Relaxed crystal structures

CdC6H6O6N2·5H2O (C2/c), relaxed in r2SCAN+rVV10:
{"group": "C2/c", "cell": {"a": 6.875, "b": 7.855, "c": 22.905, "beta": 94.4}, "sites": [["N", "8f", 0.1652, 0.1065, 0.4438], ["H", "8f", 0.0207, 0.1157, 0.4501], ["H", "8f", 0.0803, 0.0487, 0.2268], ["H", "8f", 0.0988, 0.0729, 0.8795], ["H", "8f", 0.1415, 0.4262, 0.9327], ["H", "8f", 0.1522, 0.3026, 0.1875], ["H", "8f", 0.169, 0.403, 0.0829], ["H", "8f", 0.2287, 0.1418, 0.1516], ["H", "8f", 0.2329, 0.428, 0.3942], ["Cd", "4e", 0, 0.6966, 0.25], ["C", "8f", 0.183, 0.4076, 0.6505], ["C", "8f", 0.2045, 0.3072, 0.5221], ["C", "8f", 0.2258, -0.0032, 0.3986], ["O", "4e", 0, 0.9746, 0.25], ["O", "8f", 0.0256, 0.314, 0.5247], ["O", "8f", 0.0929, 0.5008, 0.6852], ["O", "8f", 0.1974, 0.2504, 0.656], ["O", "8f", 0.2109, 0.1862, 0.1914], ["O", "8f", 0.2446, 0.0399, 0.0878]]}

Sr2CdWO6 (P21/c), relaxed in r2SCAN+rVV10:
{"group": "P2_1/c", "cell": {"a": 5.717, "b": 5.829, "c": 9.925, "beta": 125.2}, "sites": [["Sr", "4e", 0.2397, 0.0431, 0.7487], ["Cd", "2a", 0, 0, 0], ["W", "2d", 0.5, 0, 0.5], ["O", "4e", 0.19, 0.1876, 0.4606], ["O", "4e", 0.2698, 0.7307, 0.4531], ["O", "4e", 0.3535, 0.0261, 0.2714]]}

Cd3Al2Ge3O12 (Ia-3d), relaxed in r2SCAN+rVV10:
{"group": "Ia-3d", "cell": {"a": 12.052}, "sites": [["Cd", "24c", 0.125, 0, 0.25], ["Al", "16a", 0, 0, 0], ["Ge", "24d", 0.375, 0, 0.25], ["O", "96h", 0.0324, 0.0477, 0.6477]]}

Cd3(AsO4)2 (P21/c), relaxed in r2SCAN+rVV10:
{"group": "P2_1/c", "cell": {"a": 9.248, "b": 11.862, "c": 6.6, "beta": 98.62}, "sites": [["Cd", "4e", 0.0487, 0.118, 0.1575], ["Cd", "4e", 0.2874, 0.087, 0.6637], ["Cd", "4e", 0.3504, 0.6896, 0.6331], ["As", "4e", 0.0809, 0.6352, 0.8953], ["As", "4e", 0.3934, 0.0907, 0.1854], ["O", "4e", 0.0779, 0.2024, 0.5863], ["O", "4e", 0.0798, 0.5667, 0.6699], ["O", "4e", 0.1249, 0.5586, 0.1101], ["O", "4e", 0.2042, 0.7393, 0.8756], ["O", "4e", 0.2652, 0.0734, 0.9784], ["O", "4e", 0.2931, 0.1434, 0.357], ["O", "4e", 0.4679, 0.537, 0.7613], ["O", "4e", 0.4751, 0.6838, 0.3518]]}
